Relaxed structures: ScHfPd6

One point defect at a time was put into ScHfPd6: Pd vacancy (site 1 of 2); Sc-on-Pd antisite (site 2 of 2); Hf vacancy. The perfect cell has 32 atoms. Its lattice was held, and the atoms relaxed.

ScHfPd6 (P63/mmc), relaxed in r2SCAN:
{"group": "P6_3/mmc", "cell": {"a": 5.62, "c": 9.218}, "sites": [["Hf", "2c", "1/3", "2/3", 0.25], ["Pd", "6g", 0, 0.5, 0], ["Pd", "6h", 0.1693, 0.3387, 0.75], ["Sc", "2a", 0, 0, 0]]}

ScHfPd6 (P63/mmc), relaxed in PBEsol:
{"group": "P6_3/mmc", "cell": {"a": 5.581, "c": 9.152}, "sites": [["Hf", "2c", "1/3", "2/3", 0.25], ["Pd", "6g", 0, 0.5, 0], ["Pd", "6h", 0.1695, 0.339, 0.75], ["Sc", "2a", 0, 0, 0]]}

A neutral Pd vacancy (site 1 of 2) in ScHfPd6 (P63/mmc), 32-atom cell, relaxed in r2SCAN:
{"group": "C2/m", "cell": {"a": 9.733, "b": 5.62, "c": 18.435, "beta": 90.0}, "sites": [["Hf", "4i", 0.1661, 0.5, 0.3747], ["Hf", "4i", 0.1671, 0.5, 0.8759], ["Pd", "2d", 0, 0.5, 0.5], ["Pd", "4e", 0.25, 0.25, 0], ["Pd", "4f", 0.25, 0.25, 0.5], ["Pd", "4i", 0.0009, 0.5, 0.7513], ["Pd", "4i", 0.169, 0, 0.3741], ["Pd", "4i", 0.1728, 0, 0.8772], ["Pd", "8j", 0.0803, 0.2556, 0.1225], ["Pd", "8j", 0.0853, 0.2542, 0.6257], ["Pd", "8j", 0.2496, 0.25, 0.2482], ["Sc", "2a", 0, 0, 0], ["Sc", "2c", 0, 0, 0.5], ["Sc", "4i", 0.0005, 0, 0.7509]]}

A neutral Pd vacancy (site 1 of 2) in ScHfPd6 (P63/mmc), 32-atom cell, relaxed in PBEsol:
{"group": "C2/m", "cell": {"a": 9.666, "b": 5.581, "c": 18.303, "beta": 90.0}, "sites": [["Hf", "4i", 0.1662, 0.5, 0.8762], ["Hf", "4i", 0.1664, 0.5, 0.3746], ["Pd", "2d", 0, 0.5, 0.5], ["Pd", "4e", 0.25, 0.25, 0], ["Pd", "4f", 0.25, 0.25, 0.5], ["Pd", "4i", 0.0004, 0.5, 0.7514], ["Pd", "4i", 0.1694, 0, 0.3741], ["Pd", "4i", 0.1722, 0, 0.8772], ["Pd", "8j", 0.0813, 0.2554, 0.1227], ["Pd", "8j", 0.0851, 0.2544, 0.6257], ["Pd", "8j", 0.2497, 0.25, 0.7518], ["Sc", "2a", 0, 0, 0], ["Sc", "2c", 0, 0, 0.5], ["Sc", "4i", 0, 0, 0.7508]]}

A neutral Sc-on-Pd antisite (site 2 of 2) in ScHfPd6 (P63/mmc), 32-atom cell, relaxed in r2SCAN:
{"group": "Amm2", "cell": {"a": 18.435, "b": 5.62, "c": 9.733}, "sites": [["Hf", "2a", 0, 0, 0.3353], ["Hf", "2b", 0.5, 0, 0.3344], ["Hf", "4c", 0.2527, 0, 0.6674], ["Pd", "2b", 0.5, 0, 0.8313], ["Pd", "4c", 0.125, 0, 0.5053], ["Pd", "4c", 0.2517, 0, 0.1711], ["Pd", "4c", 0.3752, 0, 0.501], ["Pd", "4d", 0, 0.2383, 0.0671], ["Pd", "4e", 0.5, 0.2453, 0.5859], ["Pd", "8f", 0.1245, 0.2477, 0.2562], ["Pd", "8f", 0.2506, 0.2446, 0.4163], ["Pd", "8f", 0.3755, 0.2496, 0.7512], ["Sc", "2a", 0, 0, 0.7908], ["Sc", "4c", 0.1343, 0, 0.008], ["Sc", "4c", 0.3772, 0, 0.0007]]}

A neutral Sc-on-Pd antisite (site 2 of 2) in ScHfPd6 (P63/mmc), 32-atom cell, relaxed in PBEsol:
{"group": "Amm2", "cell": {"a": 18.303, "b": 5.581, "c": 9.666}, "sites": [["Hf", "2a", 0, 0, 0.3329], ["Hf", "2b", 0.5, 0, 0.3341], ["Hf", "4c", 0.2526, 0, 0.6672], ["Pd", "2b", 0.5, 0, 0.831], ["Pd", "4c", 0.1246, 0, 0.5037], ["Pd", "4c", 0.2517, 0, 0.1709], ["Pd", "4c", 0.3752, 0, 0.5008], ["Pd", "4d", 0, 0.2417, 0.0701], ["Pd", "4e", 0.5, 0.2451, 0.5857], ["Pd", "8f", 0.1249, 0.2484, 0.2552], ["Pd", "8f", 0.2505, 0.2444, 0.416], ["Pd", "8f", 0.3754, 0.2496, 0.751], ["Sc", "2a", 0, 0, 0.7991], ["Sc", "4c", 0.1342, 0, 0.0083], ["Sc", "4c", 0.3772, 0, 0.0005]]}

A neutral Hf vacancy in ScHfPd6 (P63/mmc), 32-atom cell, relaxed in r2SCAN:
{"group": "P-6m2", "cell": {"a": 5.62, "c": 18.435}, "sites": [["Hf", "1b", 0, 0, 0.5], ["Hf", "2h", "1/3", "2/3", 0.2432], ["Pd", "3j", 0.5018, 0.0036, 0], ["Pd", "3k", 0.0063, 0.5031, 0.5], ["Pd", "6n", 0.166, 0.3321, 0.1221], ["Pd", "6n", 0.1667, 0.3334, 0.3736], ["Pd", "6n", 0.3276, 0.1638, 0.2482], ["Sc", "2i", "2/3", "1/3", 0.1275], ["Sc", "2i", "2/3", "1/3", 0.3753]]}

A neutral Hf vacancy in ScHfPd6 (P63/mmc), 32-atom cell, relaxed in PBEsol:
{"group": "P-6m2", "cell": {"a": 5.581, "c": 18.303}, "sites": [["Hf", "1b", 0, 0, 0.5], ["Hf", "2h", "1/3", "2/3", 0.2437], ["Pd", "3j", 0.5014, 0.0027, 0], ["Pd", "3k", 0.0067, 0.5033, 0.5], ["Pd", "6n", 0.1656, 0.3312, 0.1217], ["Pd", "6n", 0.1668, 0.3335, 0.3735], ["Pd", "6n", 0.327, 0.1635, 0.248], ["Sc", "2i", "2/3", "1/3", 0.1275], ["Sc", "2i", "2/3", "1/3", 0.3752]]}
